Relaxed structures: P63/mmc Ho(10-11) on F-43m ScPtSb(110)

5 cells of Ho(10-11) on 4 of ScPtSb(110), with [4-51-3] along [1-1-1]; the film is strained by −0.2% and −0.3% in the plane and +0.2% along its normal. The learned potential PET-MAD placed the film on the substrate, for up to three pairs of terminations. DFT then relaxed up to 6 Å on each side of the interface, with the rest of the substrate held and the rest of the film rigid, and the same atoms of each slab alone.

The interface (Ho50Pt40Sb40Sc40), relaxed in r2SCAN+rVV10:
170
Lattice="8.9639 6.3384 0 -8.9639 6.3384 0 0 0 48" pbc="T T F"
Sb -6.72 6.236 6.923
Sb -2.238 6.236 6.923
Sb 2.244 6.236 6.923
Sb 6.725 6.236 6.923
Sc -2.238 3.084 7.203
Sc 2.244 3.084 7.203
Sc -2.238 9.422 7.203
Sc 2.244 9.422 7.203
Pt 0.001 1.497 7.286
Pt -4.481 7.836 7.286
Pt 0.001 7.836 7.286
Pt 4.483 7.836 7.286
Sc -4.481 6.318 9.336
Sc 0.001 6.318 9.336
Sc 4.483 6.318 9.336
Sc 0.001 12.657 9.336
Sb -4.482 3.183 9.355
Sb 0 3.183 9.355
Sb 4.482 3.183 9.355
Pt -2.244 4.739 9.352
Pt 2.238 4.739 9.352
Sb 0 9.521 9.355
Pt -2.244 11.078 9.352
Pt 2.238 11.078 9.352
Pt 0 1.585 11.587
Sc -2.241 3.169 11.587
Sc 2.241 3.169 11.587
Sb -6.723 6.338 11.587
Sb -2.241 6.338 11.587
Sb 2.241 6.338 11.587
Sb 6.723 6.338 11.587
Pt -4.482 7.923 11.587
Pt 0 7.923 11.587
Pt 4.482 7.923 11.587
Sc -2.241 9.508 11.587
Sc 2.241 9.508 11.587
Sc 0 0 13.828
Sb -4.482 3.169 13.828
Sb 0 3.169 13.828
Sb 4.482 3.169 13.828
Pt -6.723 4.754 13.828
Pt -2.241 4.754 13.828
Pt 2.241 4.754 13.828
Pt 6.723 4.754 13.828
Sc -4.482 6.338 13.828
Sc 0 6.338 13.828
Sc 4.482 6.338 13.828
Sb 0 9.508 13.828
Pt 0 1.585 16.069
Sc -2.241 3.169 16.069
Sc 2.241 3.169 16.069
Sb -6.723 6.338 16.069
Sb -2.241 6.338 16.069
Sb 2.241 6.338 16.069
Sb 6.723 6.338 16.069
Pt -4.482 7.923 16.069
Pt 0 7.923 16.069
Pt 4.482 7.923 16.069
Sc -2.241 9.508 16.069
Sc 2.241 9.508 16.069
Sc 0 0 18.31
Sb -4.482 3.169 18.31
Sb 0 3.169 18.31
Sb 4.482 3.169 18.31
Pt -6.723 4.754 18.31
Pt -2.241 4.754 18.31
Pt 2.241 4.754 18.31
Pt 6.723 4.754 18.31
Sc -4.482 6.338 18.31
Sc 0 6.338 18.31
Sc 4.482 6.338 18.31
Sb 0 9.508 18.31
Pt 0 1.585 20.551
Sc -2.241 3.169 20.551
Sc 2.241 3.169 20.551
Sb -6.723 6.338 20.551
Sb -2.241 6.338 20.551
Sb 2.241 6.338 20.551
Sb 6.723 6.338 20.551
Pt -4.482 7.923 20.551
Pt 0 7.923 20.551
Pt 4.482 7.923 20.551
Sc -2.241 9.508 20.551
Sc 2.241 9.508 20.551
Sb -4.482 3.175 22.791
Sb 0.006 3.183 22.78
Sb 4.482 3.175 22.79
Pt -2.24 4.738 22.783
Pt 2.252 4.752 22.802
Pt 6.713 4.752 22.802
Sc -4.482 6.329 22.774
Sc 0.005 6.332 22.777
Sc 4.482 6.356 22.806
Sb -0.006 9.521 22.78
Pt 2.241 11.076 22.782
Sc -0.005 12.671 22.777
Pt 0.014 1.576 24.951
Sb -6.712 6.318 24.998
Sb -2.251 6.318 24.999
Pt -4.481 7.897 24.976
Pt -0.014 7.915 24.952
Pt 4.483 7.952 25.024
Sc -2.239 3.17 25.059
Sc 2.255 3.194 25.072
Sb 2.254 6.325 25.059
Sb 6.711 6.325 25.059
Sc -2.254 9.532 25.072
Sc 2.24 9.509 25.059
Sc -0.03 6.257 27.135
Sc 0.031 12.595 27.135
Sc -4.481 6.214 27.226
Sb 0.067 3.094 27.266
Pt -2.176 4.794 27.337
Sc 4.483 6.389 27.262
Sb -4.482 9.424 27.27
Sb -0.064 9.431 27.268
Pt 2.179 11.133 27.334
Pt 2.291 4.841 27.513
Pt 6.674 4.84 27.511
Sb 4.482 9.419 27.498
Ho -1.605 1.621 29.334
Ho 2.337 1.784 29.281
Ho 1.604 7.954 29.339
Ho -2.337 8.125 29.281
Ho 0.836 4.752 30.005
Ho 4.479 4.777 29.982
Ho -0.841 11.094 30.005
Ho -6.252 4.807 30.079
Ho -2.716 4.811 30.079
Ho 4.484 8.271 30.358
Ho -4.485 6.803 32.138
Ho -8.114 6.738 32.232
Ho -0.85 6.737 32.232
Ho 2.664 6.6 32.439
Ho 6.296 6.599 32.439
Ho -0.954 3.255 32.62
Ho 0.949 9.594 32.62
Ho 2.667 3.242 32.668
Ho -2.67 9.579 32.666
Ho -4.483 3.456 32.94
Ho -6.276 5.19 34.966
Ho -2.691 5.19 34.966
Ho 0.895 5.19 34.966
Ho 4.48 5.19 34.966
Ho -0.898 11.528 34.966
Ho 0.895 1.767 35.42
Ho -4.483 8.106 35.42
Ho -0.898 8.106 35.42
Ho 2.688 8.106 35.42
Ho 6.273 8.106 35.42
Ho -4.48 3.669 37.782
Ho -0.895 3.668 37.782
Ho 2.691 3.669 37.782
Ho -2.687 10.007 37.782
Ho 0.898 10.007 37.782
Ho -6.274 6.598 38.259
Ho -2.688 6.598 38.259
Ho 0.897 6.598 38.259
Ho 4.483 6.598 38.259
Ho 8.068 6.598 38.259
Ho -2.686 2.19 40.45
Ho 0.899 2.19 40.45
Ho -4.479 8.529 40.45
Ho -0.893 8.529 40.45
Ho 2.692 8.529 40.45
Ho -4.481 5.124 40.904
Ho -0.896 5.124 40.904
Ho 2.69 5.124 40.904
Ho 6.275 5.124 40.904
Ho 0.897 11.462 40.904

The strained slab of P63/mmc Ho(10-11) alone (Ho50), relaxed in r2SCAN+rVV10:
50
Lattice="8.9639 6.3384 0 -8.9639 6.3384 0 0 0 25.6" pbc="T T F"
Ho -0.897 1.922 7.298
Ho 2.688 1.923 7.299
Ho -2.691 8.261 7.298
Ho 0.895 8.261 7.299
Ho 4.48 8.261 7.299
Ho -6.275 4.804 7.688
Ho -2.689 4.804 7.689
Ho 0.896 4.804 7.689
Ho 4.482 4.804 7.689
Ho -0.896 11.142 7.69
Ho -8.068 6.723 9.839
Ho -4.482 6.723 9.838
Ho -0.897 6.723 9.838
Ho 2.689 6.723 9.838
Ho 6.274 6.723 9.838
Ho -4.482 3.336 10.312
Ho -0.896 3.335 10.311
Ho 2.689 3.335 10.312
Ho -2.689 9.674 10.312
Ho 0.897 9.674 10.312
Ho -6.275 5.237 12.575
Ho -2.689 5.237 12.575
Ho 0.897 5.237 12.575
Ho 4.482 5.237 12.575
Ho -0.896 11.575 12.575
Ho 0.896 1.814 13.028
Ho -4.482 8.153 13.028
Ho -0.896 8.153 13.028
Ho 2.689 8.153 13.028
Ho 6.275 8.153 13.028
Ho -4.479 3.715 15.39
Ho -0.893 3.715 15.39
Ho 2.693 3.715 15.39
Ho -2.686 10.054 15.39
Ho 0.9 10.054 15.39
Ho -6.272 6.645 15.867
Ho -2.687 6.645 15.867
Ho 0.899 6.644 15.867
Ho 4.484 6.644 15.867
Ho 8.07 6.644 15.867
Ho -2.684 2.237 18.058
Ho 0.901 2.237 18.058
Ho -4.477 8.575 18.058
Ho -0.892 8.575 18.058
Ho 2.694 8.575 18.058
Ho -4.48 5.171 18.512
Ho -0.894 5.171 18.512
Ho 2.691 5.171 18.512
Ho 6.277 5.171 18.512
Ho 0.898 11.509 18.512
